Relaxed structures: P21/m Bi2In4S9(001) on F-43m ZnSe(110)

1 cell of Bi2In4S9(001) on 2 of ZnSe(110), with [010] along [1-10]; the film is strained by +1.7% and +1.5% in the plane and −1.1% along its normal. The learned potential PET-MAD placed the film on the substrate, for up to three pairs of terminations. DFT then relaxed up to 6 Å on each side of the interface, with the rest of the substrate held and the rest of the film rigid, and the same atoms of each slab alone.

The interface (8 Bi, 16 In, 36 S, 20 Se and 20 Zn atoms), relaxed in r2SCAN+rVV10:
100
Lattice="3.9914 0 0 0 11.2894 0 0 0 64" pbc="T T F"
Se 3.988 4.357 6.745
Se 3.988 10.001 6.745
Zn 1.991 3.236 7.377
Zn 1.991 8.88 7.377
Zn 0.001 5.633 8.813
Zn 0.001 11.277 8.813
Se 1.995 1.408 8.915
Se 1.995 7.052 8.915
Zn 1.997 2.833 10.913
Se 0.001 4.252 10.869
Zn 1.997 8.478 10.913
Se 0.001 9.897 10.869
Zn 0 0 12.883
Se 1.996 1.411 12.883
Zn 0 5.645 12.883
Se 1.996 7.056 12.883
Zn 1.996 2.822 14.878
Se 0 4.234 14.878
Zn 1.996 8.467 14.878
Se 0 9.878 14.878
Zn 0 0 16.874
Se 1.996 1.411 16.874
Zn 0 5.645 16.874
Se 1.996 7.056 16.874
Zn 1.996 2.822 18.87
Se 0 4.234 18.87
Zn 1.996 8.467 18.87
Se 0 9.878 18.87
Zn 0.009 0.029 20.831
Se 2.008 1.444 20.882
Zn 0.011 5.641 20.871
Se 2.005 7.034 20.86
Se 3.99 9.781 22.727
Zn 2.051 2.91 22.857
Se 0.053 4.311 22.929
Zn 1.997 8.384 22.902
Zn 3.98 11.258 24.586
Se 1.97 1.42 24.762
Zn 0.006 5.662 24.989
Se 2.031 7.122 25.003
S 0.361 10.212 26.614
S 3.444 4.389 26.941
In 2.481 8.719 27.302
Bi 3.345 1.751 27.421
S 0.707 7.336 28.45
In 1.157 4.83 28.827
S 1.375 2.159 29.142
S 2.734 10.087 29.728
S 3.091 4.845 30.402
In 0.743 8.885 30.551
Bi 2.909 1.784 32.283
In 2.909 5.937 32.646
S 0.912 7.567 32.608
S 0.912 11.233 32.605
S 0.917 3.859 32.95
S 2.909 1.764 34.858
S 2.91 5.689 35.191
S 2.908 9.355 35.19
In 0.911 10.988 35.152
Bi 0.916 3.849 35.52
In 2.91 8.074 37.271
S 0.914 0.844 37.386
S 0.915 6.805 38.03
S 2.91 3.46 38.889
In 2.91 0.806 38.965
S 2.911 9.544 39.383
In 0.914 8.055 40.383
Bi 0.914 3.787 40.668
S 0.912 1.169 40.857
S 2.911 6.499 41.156
S 0.913 9.197 42.657
S 2.912 3.24 42.962
Bi 2.909 0.617 43.166
In 2.909 7.638 43.429
S 0.914 6.151 44.436
S 0.913 0.95 44.943
In 0.917 3.603 44.854
S 2.909 8.886 45.782
S 2.913 3.549 46.434
In 0.913 7.628 46.551
Bi 2.909 0.551 48.299
S 0.912 6.334 48.624
S 0.912 9.999 48.621
In 2.909 4.704 48.662
S 0.917 2.626 48.965
S 2.909 0.53 50.873
S 2.91 4.455 51.207
S 2.908 8.122 51.205
In 0.911 9.754 51.168
Bi 0.916 2.615 51.535
In 2.908 7.318 53.519
S 0.911 10.289 53.61
S 0.913 5.831 53.912
S 2.904 2.196 54.313
In 2.905 10.881 55.162
Bi 0.904 2.814 55.949
S 2.909 8.3 55.886
In 0.919 6.487 56.385
S 0.906 0.359 56.772
S 2.921 5.142 57.274

The strained slab of P21/m Bi2In4S9(001) alone (8 Bi, 16 In and 36 S atoms), relaxed in r2SCAN+rVV10:
60
Lattice="3.9914 0 0 0 11.2894 0 0 0 44.8" pbc="T T F"
S 0.925 10.568 7.066
S 2.916 4.01 7.534
In 2.921 9.191 7.924
Bi 2.917 1.553 8.371
S 0.923 7.383 8.405
In 0.921 4.791 9.142
S 0.921 2.192 10.012
S 2.919 9.856 10.394
S 2.918 5.426 10.683
In 0.924 8.356 10.787
Bi 2.919 1.77 12.777
In 2.92 5.923 13.14
S 0.922 7.553 13.102
S 0.922 11.218 13.099
S 0.927 3.845 13.443
S 2.92 1.749 15.352
In 0.921 10.974 15.646
S 2.92 5.675 15.685
S 2.918 9.341 15.684
Bi 0.927 3.835 16.014
In 2.92 8.06 17.765
S 0.924 0.83 17.88
S 0.926 6.791 18.523
S 2.921 3.446 19.383
In 2.92 0.791 19.459
S 2.921 9.53 19.877
In 0.925 8.041 20.877
Bi 0.925 3.772 21.161
S 0.922 1.154 21.351
S 2.921 6.485 21.65
S 0.923 9.183 23.151
S 2.922 3.226 23.456
Bi 2.919 0.603 23.66
In 2.92 7.623 23.922
S 0.925 6.136 24.93
In 0.927 3.588 25.348
S 0.924 0.936 25.437
S 2.919 8.872 26.276
S 2.923 3.535 26.928
In 0.923 7.614 27.045
Bi 2.919 0.536 28.793
S 0.922 6.319 29.118
S 0.922 9.985 29.115
In 2.92 4.689 29.156
S 0.927 2.611 29.459
S 2.92 0.516 31.367
S 2.92 4.441 31.701
S 2.918 8.108 31.699
In 0.921 9.74 31.662
Bi 0.927 2.601 32.029
In 2.918 7.304 34.013
S 0.921 10.274 34.104
S 0.923 5.817 34.406
S 2.914 2.182 34.807
In 2.916 10.866 35.656
Bi 0.914 2.8 36.443
S 2.919 8.286 36.38
In 0.929 6.473 36.879
S 0.916 0.345 37.266
S 2.931 5.128 37.768

The interface (8 Bi, 16 In, 36 S, 20 Se and 20 Zn atoms), relaxed in r2SCAN+rVV10:
100
Lattice="3.9914 0 0 0 11.2894 0 0 0 64" pbc="T T F"
Se 3.988 4.357 6.606
Se 3.988 10.001 6.606
Zn 1.991 3.236 7.239
Zn 1.991 8.88 7.239
Zn 0.001 5.633 8.675
Zn 0.001 11.277 8.675
Se 1.995 1.408 8.776
Se 1.995 7.052 8.776
Se 0.001 4.252 10.731
Se 0.001 9.897 10.731
Zn 1.997 2.833 10.774
Zn 1.997 8.478 10.774
Zn 0 0 12.744
Se 1.996 1.411 12.744
Zn 0 5.645 12.744
Se 1.996 7.056 12.744
Zn 1.996 2.822 14.74
Se 0 4.234 14.74
Zn 1.996 8.467 14.74
Se 0 9.878 14.74
Zn 0 0 16.736
Se 1.996 1.411 16.736
Zn 0 5.645 16.736
Se 1.996 7.056 16.736
Zn 1.996 2.822 18.731
Se 0 4.234 18.731
Zn 1.996 8.467 18.731
Se 0 9.878 18.731
Zn 0.004 0.035 20.706
Se 1.999 1.436 20.709
Se 1.999 6.999 20.7
Zn 0.004 5.584 20.776
Zn 2.002 8.565 22.547
Se 0.007 9.909 22.673
Zn 2.003 2.7 22.793
Se 0.007 4.178 22.832
Zn 0.01 5.863 24.566
Se 2.005 7.18 24.576
Se 2.005 1.291 24.713
Zn 0.01 11.185 24.814
S 0.007 9.824 26.733
Bi 2.01 3.557 26.982
In 2.002 8.351 27.01
S 0.018 5.815 27.14
S 0.016 1.844 27.489
S 2.012 3.896 29.549
S 2.011 7.799 29.456
Bi 0.015 5.908 29.763
S 2.015 0.005 29.887
In 0.02 1.603 29.942
In 2.012 10.022 31.954
S 0.016 2.792 32.07
S 0.018 8.752 32.713
In 2.012 2.753 33.648
S 2.013 5.407 33.572
S 2.013 0.202 34.067
In 0.017 10.002 35.066
Bi 0.017 5.734 35.351
S 0.014 3.116 35.541
S 2.014 8.446 35.84
S 0.016 11.144 37.341
S 2.014 5.187 37.646
Bi 2.011 2.565 37.85
In 2.012 9.585 38.112
S 0.017 8.098 39.119
In 0.019 5.55 39.537
S 0.016 2.897 39.627
S 2.011 10.834 40.465
S 2.015 5.496 41.118
In 0.015 9.575 41.235
Bi 2.011 2.498 42.982
S 0.014 0.657 43.304
In 2.012 6.651 43.345
S 0.014 8.281 43.308
S 0.019 4.573 43.649
S 2.012 2.477 45.557
In 0.013 0.412 45.852
S 2.013 6.403 45.891
S 2.01 10.069 45.889
Bi 0.019 4.563 46.219
In 2.012 8.788 47.97
S 0.016 1.558 48.086
S 0.018 7.519 48.729
S 2.013 4.174 49.588
In 2.012 1.519 49.664
S 2.013 10.258 50.083
In 0.017 8.769 51.082
Bi 0.017 4.5 51.367
S 0.014 1.882 51.557
S 2.014 7.213 51.856
S 0.166 9.852 53.518
S 1.955 3.929 53.583
Bi 1.805 1.393 53.864
In 2.187 8.306 54.157
S 3.984 6.505 54.599
S 3.809 1.763 55.673
In 3.307 4.273 55.772
In 0.567 7.194 56.924
S 2.504 8.697 56.957
S 1.28 4.824 57.406

The strained slab of P21/m Bi2In4S9(001) alone (8 Bi, 16 In and 36 S atoms), relaxed in r2SCAN+rVV10:
60
Lattice="3.9914 0 0 0 11.2894 0 0 0 44.8" pbc="T T F"
S 3.446 9.467 7.015
Bi 1.964 3.828 7.451
S 0.079 1.977 7.672
S 0.18 5.987 7.87
In 1.45 8.414 7.9
S 2.083 3.851 9.961
S 1.985 0.033 10.205
In 3.977 1.64 10.175
S 2.031 7.788 10.294
Bi 0.065 5.92 10.468
In 2.024 10.001 12.284
S 0.028 2.771 12.4
S 0.029 8.732 13.043
S 2.024 5.387 13.902
In 2.024 2.732 13.978
S 2.025 0.182 14.397
In 0.028 9.982 15.396
Bi 0.028 5.713 15.681
S 0.025 3.095 15.871
S 2.025 8.426 16.17
S 0.027 11.124 17.671
S 2.026 5.167 17.976
Bi 2.022 2.544 18.18
In 2.023 9.564 18.442
S 0.028 8.077 19.449
In 0.03 5.529 19.867
S 0.027 2.877 19.957
S 2.022 10.813 20.795
S 2.026 5.476 21.448
In 0.027 9.555 21.565
Bi 2.022 2.477 23.312
S 0.026 0.636 23.634
S 0.026 8.26 23.638
In 2.023 6.63 23.675
S 0.03 4.552 23.979
S 2.023 2.457 25.887
In 0.025 0.392 26.181
S 2.024 6.382 26.22
S 2.022 10.049 26.219
Bi 0.03 4.542 26.549
In 2.024 8.768 28.3
S 0.028 1.538 28.415
S 0.029 7.498 29.059
S 2.024 4.153 29.918
In 2.024 1.499 29.994
S 2.025 10.238 30.413
In 0.028 8.748 31.412
Bi 0.028 4.48 31.697
S 0.025 1.862 31.887
S 2.025 7.192 32.186
S 0.177 9.832 33.848
S 1.967 3.908 33.913
Bi 1.816 1.373 34.194
In 2.198 8.285 34.487
S 0.004 6.485 34.929
S 3.821 1.742 36.003
In 3.319 4.253 36.102
In 0.578 7.173 37.254
S 2.515 8.677 37.287
S 1.292 4.804 37.736

The interface (8 Bi, 16 In, 36 S, 20 Se and 20 Zn atoms), relaxed in r2SCAN+rVV10:
100
Lattice="3.9914 0 0 0 11.2894 0 0 0 71.68" pbc="T T F"
Se 3.988 4.357 7.754
Se 3.988 10.001 7.754
Zn 1.991 3.236 8.387
Zn 1.991 8.88 8.387
Zn 0.001 5.633 9.823
Zn 0.001 11.277 9.823
Se 1.995 1.408 9.924
Se 1.995 7.052 9.924
Zn 1.997 2.833 11.923
Se 0.001 4.252 11.879
Zn 1.997 8.478 11.923
Se 0.001 9.897 11.879
Zn 0 0 13.892
Se 1.996 1.411 13.892
Zn 0 5.645 13.892
Se 1.996 7.056 13.892
Zn 1.996 2.822 15.888
Se 0 4.234 15.888
Zn 1.996 8.467 15.888
Se 0 9.878 15.888
Zn 0 0 17.884
Se 1.996 1.411 17.884
Zn 0 5.645 17.884
Se 1.996 7.056 17.884
Zn 1.996 2.822 19.88
Se 0 4.234 19.88
Zn 1.996 8.467 19.88
Se 0 9.878 19.88
Se 1.994 1.325 21.83
Zn 3.989 5.747 21.783
Se 1.993 7.156 21.928
Zn 3.99 11.206 21.951
Se 3.986 4.157 23.611
Zn 1.99 2.749 23.79
Zn 1.994 8.517 24.011
Se 3.988 9.964 24.113
Zn 0.003 5.787 25.274
Zn 3.979 0.54 25.875
Se 1.998 6.891 25.917
Se 1.984 1.848 25.967
Bi 1.974 9.436 27.873
S 3.969 11.101 28.224
S 1.975 8.517 30.206
S 1.973 0.445 31.293
In 3.969 10.035 31.283
S 3.968 8.761 33.382
In 1.972 1.5 33.481
S 3.968 2.848 34.071
S 1.973 6.201 34.996
In 1.972 8.794 35.002
S 1.972 0.052 35.522
In 3.968 1.638 36.463
Bi 3.969 5.906 36.748
S 3.966 8.524 36.938
S 1.974 3.194 37.237
S 3.967 0.496 38.738
S 1.974 6.453 39.043
Bi 1.971 9.076 39.247
In 1.972 2.055 39.509
S 3.969 3.542 40.517
In 3.971 6.09 40.934
S 3.967 8.743 41.024
S 1.971 0.806 41.862
S 1.975 6.144 42.515
In 3.967 2.065 42.632
Bi 1.971 9.142 44.38
S 3.966 3.359 44.705
In 1.972 4.989 44.742
S 3.966 10.983 44.702
S 3.971 7.067 45.046
S 1.972 9.163 46.954
In 3.965 11.228 47.249
S 1.971 1.571 47.286
S 1.973 5.237 47.288
Bi 3.971 7.078 47.616
In 1.973 2.852 49.367
S 3.968 10.082 49.483
S 3.969 4.122 50.126
S 1.973 7.466 50.985
In 1.973 10.121 51.061
S 1.974 1.382 51.48
In 3.968 2.872 52.479
Bi 3.969 7.14 52.764
S 3.966 9.758 52.954
S 1.974 4.428 53.253
S 3.967 1.73 54.754
S 1.974 7.686 55.059
Bi 1.971 10.309 55.263
In 1.972 3.289 55.525
S 3.969 4.776 56.532
In 3.97 7.357 57.005
S 3.967 9.963 57.01
S 1.974 1.996 57.921
In 3.97 3.317 58.558
S 1.973 7.33 58.6
S 3.96 4.41 60.721
In 1.964 6.1 60.765
S 3.967 7.787 61.617
S 1.971 5.384 63.571
Bi 3.966 7.008 63.966

The strained slab of P21/m Bi2In4S9(001) alone (8 Bi, 16 In and 36 S atoms), relaxed in r2SCAN+rVV10:
60
Lattice="3.9914 0 0 0 11.2894 0 0 0 50.4" pbc="T T F"
Bi 1.965 9.093 7.234
S 3.961 10.736 7.585
S 1.964 8.344 9.576
In 3.962 10.036 10.448
S 1.968 0.428 10.472
S 3.964 8.832 12.6
In 1.97 1.456 12.683
S 3.966 2.818 13.248
S 1.972 6.213 14.196
In 1.968 8.803 14.215
S 1.971 0.056 14.747
In 3.968 1.648 15.667
Bi 3.968 5.917 15.952
S 3.965 8.535 16.141
S 1.974 3.204 16.44
S 3.967 0.506 17.941
S 1.974 6.463 18.247
Bi 1.971 9.086 18.45
In 1.972 2.066 18.713
S 3.968 3.553 19.72
In 3.97 6.101 20.138
S 3.967 8.753 20.227
S 1.971 0.817 21.066
S 1.975 6.154 21.718
In 3.967 2.075 21.836
Bi 1.971 9.153 23.583
S 3.966 3.37 23.908
In 1.972 5 23.946
S 3.965 10.994 23.905
S 3.97 7.077 24.249
S 1.972 9.173 26.158
S 1.97 1.581 26.489
S 1.973 5.248 26.491
In 3.964 11.238 26.452
Bi 3.97 7.088 26.819
In 1.972 2.862 28.571
S 3.968 10.092 28.686
S 3.969 4.132 29.329
S 1.973 7.477 30.189
In 1.972 10.131 30.265
S 1.973 1.392 30.683
In 3.968 2.882 31.683
Bi 3.968 7.15 31.968
S 3.965 9.768 32.157
S 1.974 4.438 32.456
S 3.967 1.74 33.957
S 1.974 7.697 34.262
Bi 1.971 10.32 34.466
In 1.972 3.299 34.728
S 3.968 4.786 35.736
In 3.969 7.367 36.209
S 3.966 9.974 36.214
S 1.974 2.007 37.125
In 3.97 3.327 37.761
S 1.973 7.341 37.804
S 3.959 4.42 39.924
In 1.963 6.11 39.968
S 3.966 7.797 40.821
S 1.971 5.395 42.774
Bi 3.965 7.019 43.17
